Relaxed surfaces of Zr4SiC3 (P63/mmc)

Miller indices refer to the conventional cell with roughly a = 3.4 Å, c = 24.3 Å. A slab's termination, or an adsorbate's site, needn't be the most stable one. Unless it was free, the lattice is the bulk crystal's, which may come from another functional.

A (0001) slab with CZr2 beyond the crystal's formula (C7Si2Zr10), relaxed in r2SCAN:
19
Lattice="3.3477 0 0 -1.6738 2.8992 0 0 0 41.8448" pbc="T T F"
Zr 0 1.933 7.587
C 0 0 8.718
Zr 1.674 0.966 10.161
C 0 1.933 11.555
Zr 0 0 12.753
Si 1.674 0.966 14.868
Zr 0 0 16.953
C 0 1.933 18.157
Zr 1.674 0.966 19.6
C 0 0 20.922
Zr 0 1.933 22.245
C 1.674 0.966 23.688
Zr 0 0 24.892
Si 0 1.933 26.977
Zr 0 0 29.091
C 1.674 0.966 30.289
Zr 0 1.933 31.684
C 0 0 33.126
Zr 1.674 0.966 34.258

A (0001) slab with C3Zr4 beyond the crystal's formula (C9Si2Zr12), relaxed in r2SCAN:
23
Lattice="3.3477 0 0 -1.6738 2.8992 0 0 0 47.1353" pbc="T T F"
Zr 0 0 7.553
C 0 1.933 8.66
Zr 1.674 0.966 10.16
C 0 0 11.467
Zr 0 1.933 12.779
C 1.674 0.966 14.236
Zr 0 0 15.422
Si 0 1.933 17.519
Zr 0 0 19.599
C 1.674 0.966 20.802
Zr 0 1.933 22.246
C 0 0 23.568
Zr 1.674 0.966 24.889
C 0 1.933 26.333
Zr 0 0 27.536
Si 1.674 0.966 29.616
Zr 0 0 31.714
C 0 1.933 32.899
Zr 1.674 0.966 34.357
C 0 0 35.668
Zr 0 1.933 36.975
C 1.674 0.966 38.475
Zr 0 0 39.582

A (0001) slab with C2SiZr4 beyond the crystal's formula (C8Si3Zr12), relaxed in r2SCAN:
23
Lattice="3.3477 0 0 -1.6738 2.8992 0 0 0 48.6731" pbc="T T F"
Zr 0 1.933 7.591
C 1.674 0.966 8.815
Zr 0 0 10.105
Si 0 1.933 12.221
Zr 0 0 14.317
C 1.674 0.966 15.519
Zr 0 1.933 16.963
C 0 0 18.285
Zr 1.674 0.966 19.604
C 0 1.933 21.052
Zr 0 0 22.252
Si 1.674 0.966 24.337
Zr 0 0 26.421
C 0 1.933 27.621
Zr 1.674 0.966 29.069
C 0 0 30.388
Zr 0 1.933 31.71
C 1.674 0.966 33.154
Zr 0 0 34.356
Si 0 1.933 36.452
Zr 0 0 38.568
C 1.674 0.966 39.858
Zr 0 1.933 41.083

A (0001) slab with Si2 beyond the crystal's formula (C12Si6Zr16), relaxed in r2SCAN:
34
Lattice="3.3477 0 0 0 5.7984 0 0 0 39.2071" pbc="T T F"
Si 0 3.174 7.412
Si 1.674 4.745 7.485
Zr 0 5.663 9.55
Zr 1.674 2.849 9.648
C 1.674 0.883 10.731
C 0 3.803 10.827
Zr 0 1.852 12.232
Zr 1.674 4.763 12.234
C 1.674 2.821 13.547
C 0 5.727 13.552
Zr 1.674 0.892 14.869
Zr 0 3.79 14.868
C 0 1.858 16.318
C 1.674 4.758 16.315
Zr 1.674 2.823 17.511
Zr 0 5.722 17.513
Si 1.674 0.896 19.604
Si 0 3.79 19.604
Zr 1.674 2.823 21.696
Zr 0 5.722 21.694
C 0 1.858 22.889
C 1.674 4.758 22.892
Zr 1.674 0.892 24.339
Zr 0 3.79 24.339
C 1.674 2.821 25.66
C 0 5.727 25.655
Zr 0 1.852 26.975
Zr 1.674 4.763 26.974
C 0 3.803 28.38
C 1.674 0.883 28.476
Zr 1.674 2.849 29.559
Zr 0 5.663 29.658
Si 1.674 4.745 31.722
Si 0 3.174 31.795
